Relaxed point defects in Pr2S2Se (I-42d)

Each is one defect in a periodic cell, named by the atoms that it adds and removes. Nearby atoms may have rearranged, and its site needn't be the most stable one. Unless it was free, the lattice is the bulk crystal's, which may come from another functional.

S in place of one Pr atom (Pr31S33Se16, charge -4, atomic moments summing to 0.6 μB), loosely relaxed in r2SCAN+rVV10:
80
Lattice="-8.7537 -8.7537 0 8.7537 -8.7537 0 4.3768 -4.3768 13.0856" pbc="T T T"
S 0.691 -2.924 0.401
S -0.704 -14.645 0.479
S 0.709 -11.656 0.469
S -0.692 -5.906 0.464
Pr -2.056 -11.877 1.048
Pr 2.025 -14.428 1.059
Pr 2.07 -5.675 1.053
Pr -2.034 -3.136 1.059
Se 3.758 -11.612 1.742
Se -3.732 -5.927 1.746
Se -5.039 -11.631 1.754
Se 5.046 -5.919 1.777
Pr -4.419 -8.77 2.222
Pr 4.435 -8.772 2.208
S 7.159 -9.463 2.811
S -1.606 -9.384 2.778
S 1.612 -8.146 2.789
S 1.586 -16.833 2.88
Pr 1.032 -10.941 3.306
Pr -1.023 -6.613 3.296
Pr 1.053 -2.209 3.291
Pr -1.025 -15.339 3.476
S 1.714 -13.682 3.732
S 7.153 -12.601 3.767
S -1.634 -12.446 3.761
S 1.593 -5.05 3.793
Pr 4.405 -13.162 4.388
Pr 4.37 -4.399 4.442
Se -5.031 -10.297 4.844
Se 3.717 -10.307 4.832
Se -3.752 -7.26 4.843
Se 5.06 -7.26 4.88
Pr -2.082 -10.053 5.541
Pr 6.72 -10.251 5.589
Pr 2.079 -7.482 5.552
Pr 1.951 -16.027 5.677
S -0.42 -14.326 6.009
S 9.416 -10.757 5.982
S 0.69 -10.272 6.134
S -0.703 -7.306 6.129
S -0.613 -16.768 6.207
S 2.964 -13.764 7.045
S 5.898 -12.566 7.021
S -3.022 -12.424 7.03
S 2.842 -5.082 6.971
Pr -5.82 -11.056 7.632
Pr 6.103 -6.522 7.573
Pr 5.572 -15.284 7.666
Pr 3.177 -11.028 7.676
Se 2.859 -16.835 8.332
Se -2.85 -9.452 8.324
Se 5.815 -9.513 8.332
Se 2.806 -8.109 8.317
Pr -0.008 -8.786 8.744
S 8.111 -14.793 9.313
S 0.648 -11.522 9.32
S -0.577 -14.562 9.399
S 9.413 -11.736 9.352
Pr 2.182 -14.223 9.837
Pr -2.202 -12.142 9.835
Pr 6.635 -12.061 9.795
Pr 2.209 -5.425 9.802
S 5.063 -6.018 10.272
S 3.742 -20.31 10.365
S 5.042 -14.729 10.41
S 3.731 -11.607 10.411
Pr 4.337 -17.521 10.941
Pr 4.423 -8.795 10.906
Se 1.523 -16.861 11.396
Se 7.237 -9.46 11.389
Se -1.528 -9.435 11.388
Se 1.535 -8.133 11.384
Pr -1.215 -15.271 11.993
Pr 9.977 -11.058 11.995
Pr 7.522 -15.207 12.053
Pr 1.251 -11.107 12.055
S 1.485 -13.834 12.707
S 10.265 -13.836 12.683
S -1.5 -12.489 12.713
S 7.288 -12.474 12.7

Se in place of one Pr atom (Pr31S32Se17, charge +1), loosely relaxed in r2SCAN+rVV10:
80
Lattice="-8.7537 -8.7537 0 8.7537 -8.7537 0 4.3768 -4.3768 13.0856" pbc="T T T"
S -0.715 -14.662 0.407
S 0.663 -2.905 0.436
S 0.619 -11.659 0.456
S -0.695 -5.91 0.466
Pr 2.041 -14.331 1.012
Pr -2.081 -11.903 1.042
Pr -2.068 -3.284 1.118
Pr 2.005 -5.505 1.176
Se 3.7 -11.546 1.606
Se -3.736 -5.884 1.744
Se 4.979 -5.947 1.699
Se -5.084 -11.633 1.752
Pr -4.399 -8.763 2.151
Pr 4.349 -8.781 2.265
S 1.56 -16.865 2.726
S 7.137 -9.413 2.702
S 1.586 -8.075 2.713
S -1.608 -9.383 2.758
Pr -1.029 -15.327 3.241
Pr 0.981 -10.929 3.188
Pr -1.049 -6.583 3.322
Pr 1.004 -2.159 3.293
S 1.574 -13.733 3.759
S -1.61 -12.515 3.791
S 7.151 -12.518 3.85
S 1.549 -4.973 3.888
Pr -4.372 -13.12 4.386
Pr 4.339 -13.128 4.365
Se -5.056 -10.26 4.796
Se 3.687 -10.284 4.794
Se -3.736 -7.251 4.775
Se 5.019 -7.242 4.819
Pr 2.025 -16.245 5.467
Pr -2.061 -10.016 5.506
Pr 6.674 -10.013 5.485
Pr 2.022 -7.49 5.51
S -0.718 -16.039 6.1
S 0.68 -10.184 6.104
S 9.426 -10.242 6.119
S -0.713 -7.162 6.269
S 2.843 -13.818 6.918
S 5.828 -12.456 6.961
S -2.9 -12.416 6.97
S 2.923 -5.058 6.953
Pr 5.463 -15.211 7.564
Pr 3.094 -11.069 7.588
Pr -5.614 -11.024 7.594
Pr 5.665 -6.427 7.596
Se 2.837 -16.84 8.263
Se -2.872 -9.394 8.289
Se 5.888 -9.42 8.289
Se 2.866 -8.092 8.28
Pr -0.009 -8.77 8.744
Pr 8.751 -8.781 8.689
S -0.648 -14.754 9.285
S 0.626 -11.558 9.255
S 9.399 -11.57 9.259
S 8.223 -14.694 9.566
Pr 6.499 -12.149 9.747
Pr 2.339 -5.372 9.692
Pr 2.164 -14.142 9.802
Pr -2.192 -12.087 9.838
S 4.936 -14.665 10.247
S 3.749 -20.285 10.347
S 3.712 -11.536 10.345
S 5.034 -5.989 10.366
Pr 4.392 -8.793 10.942
Pr 4.477 -17.389 10.96
Se 1.505 -16.857 11.321
Se -1.464 -9.431 11.339
Se 1.561 -8.118 11.349
Se 7.227 -9.583 11.43
Pr -1.252 -15.198 12.032
Se 8.302 -14.802 11.983
Pr 1.202 -11.09 12.024
Pr 10.039 -10.993 11.969
S 7.431 -12.715 12.447
S 10.304 -13.9 12.652
S 1.454 -13.845 12.668
S -1.493 -12.457 12.667

Se in place of one Pr atom (Pr31S32Se17, charge +3), loosely relaxed in r2SCAN+rVV10:
80
Lattice="-8.7537 -8.7537 0 8.7537 -8.7537 0 4.3768 -4.3768 13.0856" pbc="T T T"
S -0.682 -5.905 0.45
S 0.659 -2.911 0.425
S -0.527 -14.083 0.528
S 0.469 -12.224 0.505
Pr 2.276 -14.455 1.062
Pr -2.298 -11.783 1.103
Pr -2.065 -3.256 1.106
Pr 2.005 -5.534 1.169
Se 3.6 -11.543 1.567
Se 5.075 -5.949 1.646
Se -5.144 -11.629 1.772
Se -3.643 -5.891 1.768
Pr -4.395 -8.759 2.177
Pr 4.349 -8.778 2.238
S 1.555 -16.86 2.711
S -1.582 -9.386 2.736
S 7.151 -9.368 2.677
S 1.577 -8.111 2.706
Pr -1.019 -6.569 3.334
Pr 0.982 -2.167 3.298
Pr -0.995 -15.297 3.385
Pr 0.971 -10.948 3.361
S 1.599 -13.753 3.76
S -1.624 -12.49 3.792
S 7.157 -12.493 3.839
S 1.556 -4.99 3.879
Pr 4.362 -13.126 4.389
Pr 4.365 -4.375 4.413
Se -5.069 -10.261 4.802
Se 3.691 -10.281 4.786
Se -3.712 -7.258 4.778
Se 5.025 -7.24 4.809
Pr 2.064 -16.258 5.466
Pr -2.09 -10.005 5.498
Pr 6.675 -10.003 5.476
Pr 2.031 -7.492 5.508
S -0.698 -16.015 6.112
S 0.669 -10.212 6.1
S 9.427 -10.217 6.114
S -0.705 -7.182 6.271
S 2.859 -13.825 6.923
S 5.833 -12.451 6.948
S -2.921 -12.412 6.971
S 2.911 -5.064 6.954
Pr 5.486 -15.195 7.564
Pr 3.104 -11.069 7.59
Pr -5.632 -11.043 7.601
Pr 5.654 -6.427 7.599
Se 2.843 -16.839 8.254
Se -2.872 -9.41 8.266
Se 5.886 -9.415 8.28
Se 2.858 -8.1 8.279
Pr -0.009 -8.782 8.746
Pr 8.743 -8.762 8.675
S 9.361 -11.58 9.205
S -0.65 -14.75 9.285
S 0.624 -11.565 9.253
S 8.216 -14.696 9.536
Pr 6.484 -12.14 9.731
Pr 2.334 -5.401 9.692
Pr 2.16 -14.14 9.795
Pr -2.187 -12.098 9.833
S 4.944 -14.69 10.283
S 3.713 -11.543 10.342
S 3.718 -20.282 10.423
S 5.03 -5.983 10.364
Pr 4.462 -17.427 10.79
Pr 4.382 -8.79 10.938
Se 1.525 -16.85 11.334
Se -1.485 -9.442 11.336
Se 1.543 -8.103 11.349
Se 7.221 -9.567 11.417
Se 8.317 -14.8 11.924
Pr 9.929 -10.985 11.865
Pr -1.276 -15.202 12.015
Pr 1.237 -11.084 12.002
S 7.419 -12.712 12.422
S 10.297 -13.875 12.634
S 1.45 -13.828 12.677
S -1.469 -12.47 12.677

Se in place of one Pr atom (Pr31S32Se17, charge -1), loosely relaxed in r2SCAN+rVV10:
80
Lattice="-8.7537 -8.7537 0 8.7537 -8.7537 0 4.3768 -4.3768 13.0856" pbc="T T T"
S -0.77 -14.609 0.403
S 0.678 -11.673 0.435
S -0.69 -6.954 0.407
S 0.585 -3.249 0.449
Pr 2 -14.385 1.043
Pr -2.093 -11.924 1.015
Pr -2.122 -2.97 1.108
Pr 1.889 -5.814 1.171
Se -3.879 -5.68 1.572
Se 4.968 -5.811 1.717
Se -5.024 -11.482 1.754
Se 3.703 -11.496 1.76
Pr 4.433 -8.689 2.194
Pr -4.27 -8.618 2.187
Se -1.454 -7.357 2.458
S 1.609 -16.866 2.73
S 7.232 -9.284 2.72
S -1.376 -9.584 2.777
S 1.767 -8.228 2.787
Pr -1.025 -15.26 3.315
Pr 1.151 -10.981 3.343
Pr 1.036 -2.209 3.287
S 1.638 -13.78 3.812
S -1.559 -12.383 3.775
S 7.208 -12.369 3.789
S 1.7 -4.935 3.829
Pr 4.536 -13.15 4.336
Pr -4.363 -13.079 4.372
Se 3.803 -10.298 4.833
Se -4.993 -10.224 4.824
Se -3.706 -7.231 4.829
Se 5.023 -7.2 4.818
Pr 1.869 -7.358 5.441
Pr 2.113 -16.251 5.477
Pr 6.722 -9.984 5.451
Pr -2.022 -9.912 5.583
S -0.672 -15.985 6.12
S 0.727 -10.246 6.12
S 9.483 -10.196 6.114
S -0.753 -7.348 6.336
S 2.915 -13.809 6.98
S -2.87 -12.4 6.965
S 5.903 -12.43 7.001
S 2.902 -5.02 6.997
Pr 5.618 -15.183 7.616
Pr 3.15 -11.065 7.563
Pr -5.61 -11.037 7.602
Pr 5.619 -6.402 7.575
Se 2.834 -8.048 8.224
Se 2.851 -16.821 8.303
Se -2.904 -9.415 8.342
Se 5.894 -9.384 8.251
Pr -0.005 -8.739 8.737
Pr 8.738 -8.742 8.69
S -0.657 -14.718 9.31
S 0.612 -11.561 9.259
S 9.37 -11.52 9.274
S 8.117 -14.687 9.367
Pr 2.168 -14.14 9.794
Pr -2.213 -12.093 9.824
Pr 6.564 -12.097 9.824
Pr 2.168 -5.364 9.814
S 3.739 -11.475 10.348
S 3.71 -20.295 10.354
S 4.981 -14.692 10.372
S 5.003 -5.935 10.355
Pr 4.381 -8.691 10.782
Pr 4.355 -17.503 10.938
Se 1.461 -16.848 11.318
Se -1.537 -9.406 11.345
Se 7.166 -9.445 11.41
Se 1.573 -8.135 11.403
Pr 1.145 -11.102 12.003
Pr 9.94 -11.053 12.032
Pr -1.268 -15.225 12.065
Pr 7.453 -15.187 12.069
S -1.524 -12.459 12.645
S 1.437 -13.855 12.658
S 10.26 -13.792 12.657
S 7.297 -12.446 12.66

Se in place of one Pr atom (Pr31S32Se17, charge -3), relaxed in r2SCAN+rVV10:
80
Lattice="-8.7537 -8.7537 0 8.7537 -8.7537 0 4.3768 -4.3768 13.0856" pbc="T T T"
S -0.902 -5.453 0.172
S -0.785 -14.654 0.431
S 0.689 -11.723 0.445
S 0.696 -2.794 0.491
Pr 2.005 -14.432 1.053
Pr -2.093 -11.969 1.057
Pr -2.07 -3.023 1.087
Pr 1.604 -6.007 1.221
Se -1.08 -7.606 1.495
Se -3.919 -5.734 1.642
Se 4.907 -5.828 1.735
Se 3.722 -11.521 1.764
Se -4.941 -11.435 1.802
Pr 4.453 -8.715 2.211
Pr -4.108 -8.607 2.201
S -1.401 -9.632 2.704
S 7.231 -9.281 2.748
S 1.66 -16.874 2.754
S 1.818 -8.308 2.889
Pr -1.014 -15.291 3.334
Pr 1.112 -11.028 3.334
Pr 1.086 -2.181 3.262
S 1.645 -13.799 3.826
S -1.566 -12.499 3.827
S 7.229 -12.359 3.803
S 1.697 -4.95 3.821
Pr 4.571 -13.17 4.326
Pr -4.366 -13.1 4.372
Se -3.666 -7.245 4.841
Se 5.013 -7.22 4.847
Se 3.823 -10.348 4.856
Se -4.968 -10.23 4.85
Pr 2.132 -16.27 5.482
Pr 6.74 -10.001 5.465
Pr -2.005 -9.906 5.539
Pr 1.867 -7.357 5.476
S -0.663 -16.001 6.144
S 0.723 -10.272 6.126
S 9.499 -10.202 6.152
S -0.752 -7.356 6.349
S 2.912 -13.826 6.98
S -2.87 -12.415 6.98
S 5.91 -12.45 7.02
S 2.89 -5.025 7.009
Pr 5.611 -15.194 7.632
Pr -5.597 -11.051 7.615
Pr 3.148 -11.091 7.587
Pr 5.622 -6.414 7.59
Se 2.826 -8.07 8.229
Se 2.842 -16.843 8.318
Se -2.902 -9.438 8.333
Se 5.888 -9.401 8.274
Pr -0.02 -8.757 8.748
Pr 8.724 -8.761 8.72
S -0.677 -14.742 9.322
S 8.067 -14.667 9.348
S 0.615 -11.562 9.308
S 9.351 -11.528 9.308
Pr 2.153 -14.163 9.805
Pr 2.14 -5.372 9.816
Pr -2.204 -12.115 9.858
Pr 6.531 -12.107 9.85
S 3.728 -11.555 10.341
S 4.979 -5.927 10.337
S 3.701 -20.305 10.366
S 4.965 -14.734 10.391
Pr 4.342 -8.684 10.843
Pr 4.345 -17.537 10.956
Se 1.465 -16.906 11.334
Se 1.45 -8.027 11.316
Se -1.547 -9.435 11.354
Se 7.117 -9.473 11.485
Pr -1.271 -15.235 12.109
Pr 7.475 -15.226 12.068
Pr 1.252 -11.113 12.083
Pr 9.893 -11.059 12.076
S 1.389 -13.933 12.566
S 10.243 -13.785 12.66
S -1.504 -12.464 12.655
S 7.228 -12.503 12.692

Se in place of one Pr atom (Pr31S32Se17, charge -5), loosely relaxed in r2SCAN+rVV10:
80
Lattice="-8.7537 -8.7537 0 8.7537 -8.7537 0 4.3768 -4.3768 13.0856" pbc="T T T"
S -0.682 -14.587 0.387
S 0.718 -11.607 0.443
S 0.662 -2.914 0.351
S -0.706 -5.896 0.454
Pr 2.064 -14.376 1.043
Pr -2.054 -11.806 1.01
Pr 2.068 -5.672 1.008
Pr -2.046 -3.128 1.076
Se -5.028 -11.616 1.711
Se 3.77 -11.578 1.73
Se -3.731 -5.901 1.743
Se 5.029 -5.914 1.737
Pr 4.459 -8.762 2.245
Pr -4.418 -8.74 2.223
S -1.589 -9.346 2.747
S 1.638 -8.123 2.764
S 1.598 -16.804 2.879
S 7.185 -9.427 2.882
Pr -1.033 -15.254 3.234
Pr 1.082 -2.169 3.153
Pr 1.041 -10.919 3.287
Pr -1.029 -6.573 3.31
S 1.678 -13.631 3.672
S -1.65 -12.416 3.708
S 1.608 -5.03 3.742
S 7.142 -12.571 3.784
Pr 4.365 -13.17 4.405
Pr 4.387 -4.43 4.457
Se -4.976 -10.329 4.799
Se -3.77 -7.271 4.839
Se 3.743 -10.301 4.851
Se 5.153 -7.285 4.914
Pr -2.088 -10.042 5.504
Pr 2.099 -7.464 5.528
S -0.483 -14.709 5.797
S 9.546 -10.644 5.792
Pr 6.832 -10.169 5.769
Pr 1.663 -16.339 5.854
S 0.673 -10.247 6.097
S -0.688 -7.287 6.111
S 2.709 -5.011 6.917
S 2.915 -13.847 7.008
S 5.898 -12.566 6.996
S -3.008 -12.483 7
Pr 5.583 -15.281 7.64
Pr -5.751 -11.056 7.622
Pr 3.048 -11.088 7.644
Pr 6.277 -6.687 7.645
Se 8.39 -8.592 7.728
Se 5.494 -9.606 8.336
Se -2.828 -9.476 8.289
Se 2.742 -8.067 8.293
Se 3.035 -16.82 8.382
Pr -0.034 -8.746 8.716
S 8.113 -14.761 9.3
S 9.419 -11.741 9.312
S 0.62 -11.46 9.308
S -0.554 -14.398 9.455
Pr 2.213 -14.227 9.834
Pr -2.215 -12.117 9.799
Pr 6.611 -12.047 9.775
Pr 2.208 -5.414 9.776
S 5.063 -6.025 10.247
S 3.743 -20.303 10.353
S 5.075 -14.699 10.402
S 3.671 -11.636 10.415
Pr 4.373 -17.494 10.934
Pr 4.367 -8.796 10.901
Se 7.204 -9.439 11.334
Se 1.52 -16.848 11.369
Se -1.517 -9.408 11.367
Se 1.512 -8.101 11.389
Pr 9.965 -11.05 11.948
Pr -1.234 -15.247 11.969
Pr 7.539 -15.18 12.038
Pr 1.225 -11.091 12.041
S 1.473 -13.806 12.694
S 10.29 -13.811 12.7
S -1.515 -12.461 12.707
S 7.293 -12.458 12.669

Se in place of one Pr atom (Pr31S32Se17, charge +2, atomic moments summing to 0.6 μB), loosely relaxed in r2SCAN+rVV10:
80
Lattice="-8.7537 -8.7537 0 8.7537 -8.7537 0 4.3768 -4.3768 13.0856" pbc="T T T"
S 0.676 -2.902 0.445
S -0.514 -14.101 0.546
S 0.474 -12.217 0.509
S -0.666 -5.89 0.451
Pr 2.283 -14.447 1.082
Pr -2.285 -11.791 1.11
Pr -2.08 -3.146 1.059
Pr 2.018 -5.52 1.168
Se 3.587 -11.561 1.613
Se 5.068 -5.937 1.662
Se -5.129 -11.61 1.789
Se -3.635 -5.887 1.768
Pr 4.396 -8.792 2.178
Pr -4.389 -8.745 2.181
S 1.565 -16.862 2.724
S -1.578 -9.387 2.742
S 1.606 -8.109 2.702
S 7.18 -9.358 2.767
Pr -1.019 -6.558 3.316
Pr 0.975 -2.163 3.314
Pr -0.989 -15.3 3.418
Pr 0.993 -10.938 3.373
S 1.58 -13.757 3.774
S -1.63 -12.491 3.801
S 7.145 -12.488 3.801
S 1.556 -4.976 3.879
Pr 4.351 -13.099 4.357
Pr 4.359 -4.377 4.428
Se -5.062 -10.259 4.815
Se 3.698 -10.253 4.798
Se -3.717 -7.244 4.775
Se 5.031 -7.235 4.811
Pr 2.065 -16.262 5.472
Pr -2.089 -10.007 5.491
Pr 6.671 -10.006 5.496
Pr 2.042 -7.488 5.496
S -0.695 -16.017 6.128
S 0.674 -10.215 6.102
S 9.426 -10.222 6.128
S -0.697 -7.204 6.236
S 2.849 -13.829 6.905
S 5.825 -12.451 6.932
S -2.914 -12.427 6.963
S 2.903 -5.096 6.992
Pr 5.502 -15.197 7.555
Pr -5.642 -11.094 7.598
Pr 3.108 -11.081 7.577
Pr 5.621 -6.437 7.607
Se 2.835 -16.867 8.242
Se -2.868 -9.414 8.248
Se 5.883 -9.414 8.285
Se 2.861 -8.108 8.274
Pr -0.006 -8.793 8.734
Pr 8.74 -8.775 8.692
S 9.359 -11.598 9.227
S -0.66 -14.761 9.288
S 0.626 -11.566 9.251
S 8.112 -14.72 9.448
Pr 6.469 -12.126 9.717
Pr 2.142 -14.143 9.766
Pr -2.19 -12.109 9.825
Pr 2.282 -5.435 9.844
S 4.887 -14.684 10.23
S 3.71 -11.542 10.333
S 3.735 -20.254 10.384
S 5.023 -5.983 10.368
Pr 4.46 -17.435 10.768
Pr 4.398 -8.797 10.935
Se 1.544 -16.862 11.337
Se -1.489 -9.466 11.33
Se 1.582 -8.125 11.341
Se 7.234 -9.559 11.423
Se 8.019 -14.825 11.742
Pr 9.964 -11.042 11.894
Pr -1.28 -15.208 12.028
Pr 1.248 -11.075 12.013
S 7.412 -12.727 12.363
S 1.451 -13.833 12.674
S -1.476 -12.476 12.678
S 10.576 -13.693 12.773

Se in place of one Pr atom (Pr31S32Se17, charge -2, atomic moments summing to 0.6 μB), loosely relaxed in r2SCAN+rVV10:
80
Lattice="-8.7537 -8.7537 0 8.7537 -8.7537 0 4.3768 -4.3768 13.0856" pbc="T T T"
S -0.752 -5.538 0.22
S -0.731 -14.65 0.425
S 0.689 -11.691 0.447
S 0.727 -2.804 0.469
Pr -2.089 -11.984 1.037
Pr 2.025 -14.409 1.066
Pr -2.02 -3.063 1.091
Pr 1.9 -5.7 1.16
Se 4.987 -5.869 1.735
Se -3.787 -5.742 1.708
Se -4.995 -11.557 1.766
Se 3.739 -11.614 1.751
Se -1.378 -7.565 1.813
Pr -4.313 -8.694 2.183
Pr 4.412 -8.746 2.182
S 7.212 -9.29 2.739
S 1.619 -16.867 2.76
S -1.551 -9.643 2.752
S 1.724 -8.232 2.756
Pr -1.018 -15.293 3.325
Pr 1.102 -11 3.317
Pr 1.046 -2.188 3.308
S 1.643 -13.785 3.824
S -1.558 -12.471 3.814
S 7.225 -12.354 3.829
S 1.701 -4.932 3.836
Pr 4.557 -13.155 4.384
Pr -4.355 -13.108 4.395
Se -5.005 -10.252 4.833
Se 3.77 -10.312 4.825
Se -3.715 -7.262 4.835
Se 5.001 -7.234 4.825
Pr 1.854 -7.383 5.427
Pr 2.116 -16.253 5.5
Pr 6.708 -9.986 5.463
Pr -2.04 -9.909 5.576
S -0.686 -15.997 6.133
S 0.701 -10.269 6.111
S 9.473 -10.19 6.15
S -0.762 -7.361 6.339
S 2.906 -13.816 6.982
S -2.877 -12.415 6.99
S 5.89 -12.446 7.011
S 2.889 -5.038 6.999
Pr 5.607 -15.206 7.622
Pr -5.613 -11.056 7.614
Pr 3.136 -11.074 7.582
Pr 5.606 -6.426 7.583
Se 2.822 -8.066 8.219
Se 2.849 -16.843 8.312
Se 5.878 -9.405 8.273
Se -2.902 -9.44 8.357
Pr 8.728 -8.758 8.705
Pr -0.014 -8.753 8.751
S -0.663 -14.728 9.297
S 8.08 -14.675 9.345
S 0.634 -11.556 9.323
S 9.367 -11.54 9.286
Pr 2.165 -14.168 9.799
Pr 6.548 -12.11 9.838
Pr 2.15 -5.392 9.813
Pr -2.189 -12.111 9.854
S 3.739 -11.56 10.332
S 4.995 -5.932 10.337
S 3.714 -20.314 10.363
S 4.981 -14.728 10.383
Pr 4.348 -8.696 10.849
Pr 4.368 -17.528 10.949
Se 1.487 -16.917 11.326
Se 1.479 -8.058 11.336
Se -1.523 -9.431 11.378
Se 7.173 -9.432 11.406
Pr 9.94 -11.089 12.042
Pr -1.253 -15.22 12.06
Pr 7.487 -15.203 12.062
Pr 1.314 -11.125 12.092
S 1.409 -13.945 12.588
S 10.233 -13.818 12.675
S -1.473 -12.45 12.691
S 7.245 -12.449 12.681

Se in place of one Pr atom (Pr31S32Se17, charge -4, atomic moments summing to 0.6 μB), relaxed in r2SCAN+rVV10:
80
Lattice="-8.7537 -8.7537 0 8.7537 -8.7537 0 4.3768 -4.3768 13.0856" pbc="T T T"
S -0.696 -14.62 0.438
S 0.695 -2.938 0.394
S 0.715 -11.639 0.458
S -0.694 -5.912 0.464
Pr -2.053 -11.846 1.033
Pr 2.066 -5.68 1.046
Pr 2.046 -14.401 1.051
Pr -2.032 -3.133 1.053
Se -5.029 -11.633 1.739
Se 3.759 -11.605 1.739
Se -3.729 -5.922 1.745
Se 5.039 -5.92 1.756
Pr -4.417 -8.767 2.216
Pr 4.444 -8.773 2.212
S -1.598 -9.375 2.761
S 7.185 -9.444 2.835
S 1.629 -8.154 2.775
S 1.579 -16.832 2.865
Pr -1.033 -15.309 3.291
Pr 1.037 -10.936 3.298
Pr -1.008 -6.602 3.304
Pr 1.07 -2.219 3.257
S 1.701 -13.677 3.723
S 7.153 -12.589 3.76
S -1.623 -12.451 3.751
S 1.618 -5.063 3.783
Pr 4.404 -13.15 4.394
Pr 4.387 -4.403 4.438
Se -5.017 -10.299 4.821
Se 3.732 -10.295 4.84
Se -3.739 -7.259 4.833
Se 5.144 -7.273 4.881
Pr -2.076 -10.039 5.52
Pr 2.097 -7.493 5.531
Pr 6.76 -10.219 5.64
Pr 1.92 -16.059 5.657
S -0.455 -14.543 5.926
S 9.444 -10.876 5.93
S 0.691 -10.265 6.119
S -0.685 -7.296 6.123
Se -0.482 -16.938 6.971
S 2.954 -13.785 7.024
S 5.89 -12.55 7.006
S -3.002 -12.412 7.01
S 2.882 -5.095 6.964
Pr -5.795 -11.047 7.616
Pr 5.987 -6.505 7.638
Pr 5.577 -15.266 7.655
Pr 3.137 -11.051 7.674
Se 2.925 -16.821 8.326
Se -2.83 -9.44 8.306
Se 2.8 -8.097 8.305
Se 5.684 -9.564 8.362
Pr -0.002 -8.769 8.725
S 8.113 -14.789 9.312
S 9.405 -11.727 9.323
S 0.634 -11.498 9.314
S -0.626 -14.488 9.413
Pr 2.155 -14.229 9.82
Pr -2.209 -12.11 9.843
Pr 6.617 -12.073 9.795
Pr 2.2 -5.423 9.796
S 5.027 -6.005 10.324
S 3.727 -20.302 10.355
S 5.033 -14.727 10.399
S 3.699 -11.634 10.421
Pr 4.344 -17.509 10.924
Pr 4.373 -8.803 10.918
Se 1.52 -16.85 11.382
Se -1.526 -9.415 11.373
Se 7.217 -9.443 11.372
Se 1.511 -8.116 11.384
Pr -1.226 -15.252 11.989
Pr 7.519 -15.189 12.046
Pr 1.253 -11.102 12.047
Pr 9.959 -11.042 11.967
S 1.475 -13.826 12.7
S 10.274 -13.817 12.689
S -1.506 -12.462 12.713
S 7.289 -12.461 12.692

Pr in place of one S atom (Pr33S31Se16, charge +3), relaxed in r2SCAN+rVV10:
80
Lattice="-8.7537 -8.7537 0 8.7537 -8.7537 0 4.3768 -4.3768 13.0856" pbc="T T T"
S -0.698 -14.544 0.4
S 0.689 -11.593 0.4
S -0.71 -5.785 0.383
S 0.704 -2.834 0.41
Pr 2.054 -5.543 1.042
Pr -2.059 -3.057 1.042
Pr 2.049 -14.29 1.077
Pr -2.065 -11.83 1.066
Se -5.046 -11.555 1.74
Se 3.696 -11.572 1.719
Se -3.728 -5.831 1.728
Se 5.046 -5.811 1.735
Pr 4.369 -8.694 2.128
Pr -4.365 -8.689 2.161
S 1.585 -16.796 2.728
S 7.153 -9.355 2.736
S -1.585 -9.344 2.726
S 1.592 -8.037 2.701
Pr -1.004 -6.482 3.13
Pr -1.031 -15.328 3.162
Pr 1.031 -10.8 3.15
Pr 1.004 -2.128 3.242
S 7.173 -12.445 3.804
S 1.565 -4.959 3.815
S 1.536 -13.656 3.9
S -1.524 -12.459 3.9
Pr -4.408 -13.081 4.37
Pr 4.398 -13.072 4.361
Se -5.082 -10.198 4.809
Se 3.674 -10.209 4.782
Se 5.033 -7.191 4.792
Se -3.543 -7.145 4.853
Pr 2.143 -16.252 5.447
Pr -2.174 -9.888 5.444
Pr 2.067 -7.44 5.438
Pr 6.658 -10.019 5.466
S -0.636 -15.786 6.079
S 0.613 -10.109 6.08
S 9.408 -10.072 6.111
Pr -0.006 -13.006 6.513
S 2.764 -13.71 6.998
S -2.789 -12.41 6.995
S 5.781 -12.391 6.959
S 2.929 -4.992 6.956
Pr -5.726 -10.986 7.603
Pr 3.208 -10.928 7.618
Pr 5.51 -6.415 7.62
Pr 5.613 -15.144 7.678
Se 2.859 -16.744 8.291
Se -2.877 -9.353 8.272
Se 5.895 -9.336 8.25
Se 2.813 -8.014 8.268
Pr -0.004 -17.416 8.703
Pr -0.03 -8.734 8.768
S 8.108 -14.694 9.167
S -0.628 -14.585 9.197
S 0.613 -11.559 9.162
S 9.356 -11.482 9.25
Pr 6.552 -12.043 9.816
Pr 2.161 -5.338 9.819
Pr 2.248 -14.095 9.93
Pr -2.281 -12.031 9.921
S 3.69 -20.228 10.329
S 3.723 -11.475 10.348
S 5.024 -14.64 10.388
S 4.993 -5.891 10.353
Pr 4.348 -17.446 10.936
Pr 4.356 -8.68 10.937
Se 7.231 -9.331 11.315
Se 1.484 -8.026 11.348
Se 1.487 -16.757 11.359
Se -1.534 -9.366 11.362
Pr -1.236 -15.116 12.033
Pr 7.521 -15.114 12
Pr 1.205 -10.999 12.006
Pr 9.968 -11.005 12.009
S 7.278 -12.354 12.642
S 10.222 -13.762 12.652
S 1.471 -13.746 12.69
S -1.481 -12.361 12.679
